Relaxed structures from a DFT study of interstitial H near the interface of amorphous Al2O3 on amorphous In3GaZn2O8

They can include metastable forms and reference structures, such as a clean host or a free molecule. Learned potentials proposed many of the starting structures, and made any amorphous part.

A periodic cell (Al104Ga20HIn60O316Zn40, charge -1), relaxed in HSE06:
541
Lattice="11 11 0 -11 11 0 0 0 26.1985" pbc="T T T"
O -3.471 9.432 0.24
O 7.574 9.54 0.219
O 0.34 10.08 0.194
O 0.338 21.051 0.2
In -2.67 3.519 0.343
In -2.84 14.519 0.45
O -5.442 7.143 0.646
In 2.626 3.775 0.66
O 5.548 7.356 0.67
In 2.591 14.75 0.66
Zn -4.07 11.194 0.793
Zn -7.431 11.315 0.773
Zn 6.938 11.27 0.811
Zn 3.61 11.358 0.752
O -1.736 5.177 1.039
Ga -5.242 5.257 1.072
In 3.45 7.527 1.089
O 1.299 7.723 1.121
In -1.627 9.078 1.086
O -4.984 14.07 1.068
O -1.717 16.107 1.08
Ga -5.229 16.506 1.05
In 3.476 18.439 1.105
O 1.314 18.708 1.145
In -1.601 20.102 1.057
O 5.982 14.202 1.161
O 3.919 5.271 1.396
In 0.125 6.001 1.404
O 3.877 16.209 1.438
In 0.105 17.012 1.404
Zn 0.099 2.408 1.591
Zn 0.035 13.431 1.597
O -1.778 2.265 1.705
O 3.262 9.703 1.747
O -1.832 13.238 1.711
O -7.726 9.652 1.755
Zn -9.665 9.684 1.947
Zn 1.325 9.746 1.941
O -7.683 13.023 1.918
O 3.302 13.033 1.924
O 1.089 3.977 2.263
O 1.06 14.963 2.27
O -1.533 7.486 2.414
O -5.125 11.097 2.44
O 5.867 11.132 2.436
O -1.533 18.503 2.397
O -2.136 10.483 2.585
O 8.875 10.496 2.586
O -10.113 11.793 2.573
O 0.858 11.803 2.57
Zn -2.516 5.715 2.734
Zn -2.501 16.727 2.744
O -4.454 5.65 2.78
In -5.615 13.109 2.754
In 5.359 13.128 2.788
O -4.451 16.7 2.763
O 3.909 7.285 3.138
O -7.08 7.257 3.161
Zn 4.153 5.172 3.407
Zn 4.137 16.17 3.438
Zn -2.11 2.701 3.533
Ga -0.667 11.083 3.502
Ga 10.35 11.091 3.492
Ga -8.628 12.531 3.481
Ga 2.345 12.536 3.476
Zn -2.111 13.693 3.547
O 0.59 6.493 3.602
In -6.725 9.43 3.583
O 0.263 9.44 3.636
In 4.268 9.447 3.577
O 0.573 17.496 3.611
O 0.266 20.44 3.642
O -1.535 4.48 4.03
O -3.827 12.944 3.958
O 7.175 12.959 3.955
O -1.552 15.476 4.044
Ga -0.78 7.724 4.113
O -6.232 14.5 4.148
Ga -0.787 18.74 4.107
O -4.857 8.919 4.223
O 6.139 8.941 4.213
In -3.735 10.687 4.168
In 7.275 10.701 4.158
O 4.741 14.502 4.201
In 0.671 4.428 4.301
Zn 2.331 7.094 4.296
O -7.466 11.329 4.299
O 3.52 11.341 4.293
In 0.657 15.43 4.309
Zn 2.318 18.093 4.299
O -0.954 1.466 4.62
In -4.549 6.89 4.596
In 6.452 6.918 4.6
O -0.962 12.459 4.63
O 2.699 5.257 4.823
O 2.672 16.259 4.842
O 1.787 2.572 4.889
O 1.772 13.572 4.89
O -2.441 7.126 5.008
O -2.444 18.14 4.998
O -8.055 8.686 5.238
O 2.948 8.692 5.237
Zn 1.194 9.487 5.388
Zn 1.193 20.486 5.396
O -2.182 10.16 5.615
O 8.816 10.165 5.616
In -4.687 13.886 5.609
In 6.321 13.873 5.628
O -4.122 4.984 5.695
O -4.129 15.996 5.682
O -0.148 8.09 5.889
O -0.156 19.096 5.894
O -4.638 11.494 6.011
Zn 4.333 11.497 6.046
O 6.354 11.496 5.998
In -2.016 4.959 6.062
Zn -6.657 11.504 6.051
In -2.027 15.96 6.072
In 3.107 3.89 6.24
In 3.118 14.873 6.228
O 0.143 4.852 6.279
O -5.828 6.919 6.269
O 5.174 6.931 6.267
O 0.123 15.854 6.288
Zn 1.167 1.592 6.531
In -1.852 12.036 6.502
In 9.168 12.038 6.494
Zn 1.157 12.592 6.533
O -6.482 13.398 6.604
O 4.518 13.381 6.615
O -2.877 2.936 6.762
In -2.105 8.39 6.844
O -2.895 13.939 6.764
In -2.109 19.398 6.844
O -9.842 10.656 6.882
O 1.159 10.655 6.878
Zn 0.386 6.568 7.064
In -7.102 8.238 7.119
In 3.895 8.242 7.122
Zn 0.381 17.572 7.062
Zn -5.131 5.457 7.319
Zn -5.134 16.463 7.313
O -0.397 2.047 7.496
O -0.412 13.053 7.488
O -1.637 6.391 7.642
O -6.67 10.269 7.597
O 4.331 10.269 7.596
O -1.65 17.401 7.645
O 2.129 2.819 7.768
O 2.123 13.82 7.766
O 1.794 7.749 7.867
O 1.786 18.754 7.871
O -3.814 8.726 7.973
O 7.187 8.729 7.979
In -4.547 10.744 8.013
In 6.454 10.745 8.001
O 4.168 4.708 8.074
O 4.171 15.7 8.077
Ga 0.932 9.455 8.222
Ga 0.933 20.462 8.232
O 8.373 11.549 8.41
O -2.632 11.554 8.43
In -6.99 13.516 8.703
In 4.009 13.511 8.698
O -0.814 9.102 8.767
O -0.815 20.124 8.792
O -4.175 4.807 8.927
O -5.042 12.706 8.947
O 5.967 12.707 8.933
In -3.227 13.773 8.864
In 7.788 13.767 8.862
O -4.182 15.815 8.922
In 0.369 2.996 9.127
In 0.355 13.996 9.119
O -6.616 8 9.212
O 4.389 8 9.215
Zn -2.361 5.576 9.254
Zn -2.37 16.587 9.257
O -1.561 3.828 9.733
O -1.576 14.833 9.741
Zn 2.237 7.502 9.825
O -9.17 9.627 9.842
O 1.828 9.619 9.835
In -7.031 10.067 9.846
In 3.969 10.066 9.847
Zn 2.241 18.502 9.824
In -4.449 8.123 9.866
In 6.553 8.133 9.879
O 3.291 12.016 9.944
In 4.779 5.222 10.036
O -7.699 12.02 9.957
In 4.782 16.21 10.041
O -4.92 10.15 10.174
O 6.079 10.162 10.17
In -1.754 11.11 10.239
In 9.274 11.093 10.203
O -0.096 1.285 10.334
Ga -0.877 8.053 10.332
O -0.106 12.28 10.324
O 1.778 3.791 10.411
O -2.518 7.183 10.405
O 1.748 14.784 10.42
O -2.515 18.189 10.416
Ga -0.873 19.059 10.352
O 0.49 6.911 10.647
Zn -9.436 11.438 10.675
Zn 1.552 11.43 10.652
O -6.423 14.269 10.711
O 4.571 14.256 10.701
O 0.496 17.917 10.658
Zn 5.947 12.632 10.923
Zn -5.072 12.664 10.949
O -3.048 12.701 10.921
O 7.973 12.678 10.901
O 3.175 6.32 11.048
O 3.174 17.317 11.049
O -5.02 6.495 11.136
O 5.984 6.492 11.138
O -1.19 9.51 11.515
O -1.171 20.523 11.525
Ga 2.946 13.847 11.575
Ga -8.046 13.863 11.595
In -1.792 2.965 11.918
In 1.372 5.348 11.882
In -1.813 13.995 11.929
In 1.365 16.348 11.887
O -7.301 9.519 12.006
O 3.712 9.521 12.005
Zn -3.166 6.406 12.157
Zn -3.165 17.428 12.176
In -6.541 7.468 12.289
In 4.461 7.463 12.297
O -8.893 12.381 12.306
O 2.105 12.359 12.288
O -0.16 3.974 12.486
O -0.205 15.03 12.509
O -3.04 4.553 12.642
O -4.798 8.54 12.716
O 6.203 8.536 12.711
O -5.672 12.207 12.706
O 5.346 12.214 12.683
O -3.043 15.578 12.698
Zn -5.516 10.32 12.78
Zn 5.498 10.324 12.793
O 2.889 15.17 12.844
O 2.885 4.174 12.873
O -0.955 1.414 13.329
Ga -1.097 8.955 13.301
O -0.963 12.42 13.297
Ga -1.103 19.99 13.315
O -2.334 7.583 13.505
O -2.331 18.616 13.5
Ga 0.867 1.479 13.624
In 2.449 9.433 13.648
Ga 0.86 12.456 13.598
O 0.607 8.383 13.73
In -8.559 9.426 13.662
O 0.585 19.392 13.782
O 0.84 5.69 14.012
O 3.375 7.507 13.998
O 0.855 16.696 14.037
O 3.394 18.529 14.004
Al -0.042 4.216 14.216
Ga 5.912 13.018 14.206
O -5.383 14.814 14.221
O 5.674 14.863 14.244
Al -0.028 15.222 14.241
Al -3.499 4.206 14.307
Ga -5.113 12.969 14.258
Al -3.616 15.188 14.307
Zn 3.813 4.434 14.448
O 7.718 13.409 14.443
Zn 3.839 15.438 14.397
O -9.629 10.969 14.548
O 1.348 10.956 14.547
O -3.303 13.409 14.457
In -3.896 8.527 14.589
In 7.097 8.515 14.599
O -4.682 10.477 14.674
O 6.336 10.469 14.67
O 1.002 13.888 14.73
O 0.969 2.896 14.791
O -1.592 9.933 14.804
O 9.394 9.949 14.831
Al 0.736 7.103 14.962
Al 0.686 18.098 14.999
O -1.55 4.476 15.121
In -1.819 12.1 15.204
In 9.156 12.092 15.23
O -1.447 15.418 15.303
O -3.733 5.69 15.363
O -3.719 16.656 15.381
O -7.945 9.382 15.728
O 3.049 9.368 15.703
Al 3.632 7.624 15.848
O 4.037 5.766 15.928
O -0.807 7.275 15.859
Al -7.383 7.631 15.851
O -5.392 7.676 15.93
O 5.595 7.683 15.912
O 5.259 12.575 15.929
O 4.033 16.775 15.895
O -0.861 18.237 15.908
Al -2.053 6.002 15.97
O -5.727 12.556 16.019
Al -2.078 16.931 16.088
O 1.912 6.881 16.219
O 1.901 17.884 16.223
Al -1.255 8.982 16.298
Al -9.184 10.535 16.256
Al 1.828 10.524 16.253
Al -4.827 11.038 16.316
Al 6.143 11.063 16.293
O 3.04 14.53 16.268
Al -1.281 19.966 16.311
O 3.024 3.511 16.385
Al -5.254 5.858 16.388
Al 5.766 5.859 16.448
Al 1.281 13.625 16.504
Al 1.227 2.652 16.581
O -2.939 8.444 16.605
O 8.029 8.507 16.615
O -0.626 2.088 16.702
Al 2.377 5.201 16.727
O -3.109 11.317 16.73
O -0.513 13.02 16.651
Al 2.379 16.194 16.688
O 7.817 11.427 16.783
O 0.279 9.735 16.924
O -8.953 12.135 16.897
O 2.134 12.133 16.852
O 0.271 20.709 16.874
O 0.64 4.359 17.027
Al 4.553 13.868 16.956
O 0.689 15.32 17
Al -6.47 13.814 17.088
Al -1.176 14.616 17.227
O -5.279 15.18 17.167
O 5.722 15.196 17.217
Al -1.241 3.638 17.344
O -5.517 9.829 17.382
O 5.471 9.859 17.386
Al -4.486 8.263 17.484
Al 6.496 8.295 17.5
O -2.129 5.219 17.557
O -2.808 13.806 17.575
O -2.181 16.143 17.668
O -7.175 7.755 17.839
O 8.017 13.93 17.794
O 3.83 7.771 17.867
O -4.412 6.416 17.96
O -4.475 17.507 17.962
Al -3.753 4.496 18.108
O -8.452 10.252 18.23
O 2.586 10.26 18.212
Al -2.984 12.205 18.244
Al -3.803 15.13 18.199
Al -6.952 9.413 18.304
Al 7.881 12.276 18.327
Al 4.08 9.415 18.358
O 2.537 16.307 18.437
O 2.525 5.333 18.475
O 4.212 13.051 18.454
O -6.856 12.887 18.591
Al 0.775 20.616 18.61
Al 0.825 9.644 18.664
Al 2.558 12.136 18.699
O 1.454 13.583 18.749
O 1.376 2.611 18.753
Al -8.555 12.112 18.777
H -4.684 13.827 18.849
Al 2.651 17.978 18.907
Al 2.694 6.992 18.966
Al 1.073 15.382 19.045
Al 1.074 4.407 19.09
O -4.374 11.511 19.087
O -0.776 14.505 19.098
O 1.266 19.007 19.102
O -0.838 3.554 19.152
O 1.309 8.03 19.17
O -4.222 8.548 19.235
O 6.446 11.641 19.154
O -0.904 20.116 19.214
O 6.794 8.589 19.258
O -0.864 9.133 19.269
O -1.636 11.908 19.337
O -10.342 11.235 19.403
O 9.26 11.951 19.363
O 0.023 16.78 19.401
Al -0.19 1.906 19.509
O 0.021 5.796 19.466
O 0.806 11.231 19.542
Al -0.094 12.88 19.484
Al -3.826 17.811 19.644
Al -3.823 6.834 19.694
Al -5.49 12.776 19.792
Al -1.609 16.068 19.82
O -3.54 4.799 19.865
Al -1.595 5.087 19.938
Al -0.362 7.481 19.912
O -3.544 15.766 19.869
Al -0.386 18.461 19.87
O -2.107 6.855 20.026
Al 5.068 12.582 19.964
O -2.111 17.838 19.97
O -6.534 9.425 20.09
O 4.515 9.408 20.149
Al -4.668 10.027 20.24
Al 9.5 10.412 20.229
Al 6.387 10.041 20.293
Al -1.555 10.393 20.254
O 3.354 11.914 20.395
O 3.378 17.814 20.5
O 3.429 6.815 20.557
O -8.228 11.877 20.623
O 1.831 4.332 20.892
O -5.11 6.446 20.878
O 5.938 6.444 20.906
O 5.892 13.896 20.948
O 1.803 15.326 20.871
O -3.072 10.253 21.046
O 7.991 10.268 21.057
O -5.034 13.911 21.144
O 0.365 1.93 21.231
Al -9.902 11.223 21.249
O -5.573 11.51 21.191
O 0.44 12.931 21.233
Al -6.248 7.82 21.25
Al 4.827 7.821 21.294
Al 6.099 15.696 21.316
Al -7.281 10.584 21.395
Al 0.934 11.221 21.447
O 5.577 11.43 21.391
Al -4.843 15.701 21.383
O -8.944 9.711 21.523
Al 3.778 10.522 21.477
O -1.205 4.674 21.618
Al 2.923 5.525 21.649
O 0.119 7.479 21.621
O 2.061 9.859 21.552
O -1.23 15.676 21.552
Al 2.901 16.524 21.596
O 0.103 18.437 21.582
O -0.493 21.455 21.641
O -0.617 10.448 21.724
O -4.919 8.87 21.896
Al 1.35 3.082 22.049
O 6.158 8.867 21.971
Al 1.332 14.132 22.074
O 4.329 15.621 22.183
O 4.335 4.635 22.271
Al 6.482 12.768 22.274
Al 1.669 8.19 22.383
Al -4.531 12.673 22.381
Al 0.035 16.773 22.439
Al 1.665 19.128 22.363
Al 0.082 5.783 22.501
O -7.405 8.137 22.605
O 3.612 8.302 22.584
Al -3.518 9.601 22.61
Al 7.577 9.618 22.633
O -2.851 13.317 22.739
O 8.143 13.317 22.702
O -3.844 4.865 22.824
O 1.852 6.345 22.787
O 1.81 17.268 22.763
O -3.838 15.911 22.91
Al -2.194 4.102 22.971
O -8.28 13.444 23.049
O 2.73 13.495 23.021
Al -2.183 15.18 22.974
O -7.064 10.899 23.226
O 0.619 4.066 23.29
O 3.962 10.981 23.272
O 0.519 15.037 23.302
Al -0.468 21.071 23.337
O -2.101 8.938 23.45
Al -0.619 10.021 23.411
O 1.005 11.473 23.411
O -1.977 19.963 23.401
O -4.148 11.066 23.451
O -10.01 11.397 23.45
Al -6.886 14.415 23.538
Al 4.123 14.47 23.521
O 7.047 11.116 23.582
O -1.198 5.945 23.74
O -5.463 13.381 23.742
O 5.559 13.425 23.678
O -1.254 16.92 23.704
O 0.689 8.85 23.848
Al -8.382 11.85 23.845
O 0.723 19.781 23.846
Al 2.632 11.923 23.86
O -6.056 6.312 24.198
O 4.986 6.499 24.197
Al -6.913 7.788 24.223
Al 4.107 7.962 24.219
Al 8.457 12.406 24.222
Al -4.47 5.725 24.254
Al -5.678 10.699 24.301
Al 5.394 10.872 24.318
Al -2.361 12.657 24.305
Al -4.45 16.849 24.294
Al -1.803 7.414 24.389
Al -1.756 18.451 24.351
O 9.813 11.321 24.534
O -1.183 11.351 24.546
O -1.649 3.422 24.596
O -1.691 14.416 24.64
O -3.49 7.102 24.823
O -5.671 9.008 24.784
O 5.333 9.179 24.801
O -3.467 18.255 24.79
Al 0.097 3.821 24.931
Al 0.057 14.843 24.968
Al 0.515 0.587 25.328
O 2.768 8.1 25.339
Al 0.527 11.601 25.33
O -6.994 14.363 25.331
O 4.002 14.413 25.306
O 2.778 18.99 25.363
O -8.655 11.592 25.532
O 2.341 11.64 25.534
O -4.385 4.579 25.597
Al 0.962 8.438 25.608
O -3.55 12.748 25.618
O 7.456 12.805 25.647
Al -5.384 13.415 25.597
Al 5.689 13.627 25.596
Al 0.981 19.391 25.605
O -4.324 15.848 25.742
O 0.443 2.303 25.835
O -0.799 7.814 25.776
Al -4.499 8.175 25.819
Al 6.517 8.317 25.789
O -5.843 11.637 25.808
O 5.18 11.803 25.82
O 0.416 13.313 25.841
O -0.773 18.759 25.781
O 1.035 4.912 25.964
O 1.025 15.922 25.967
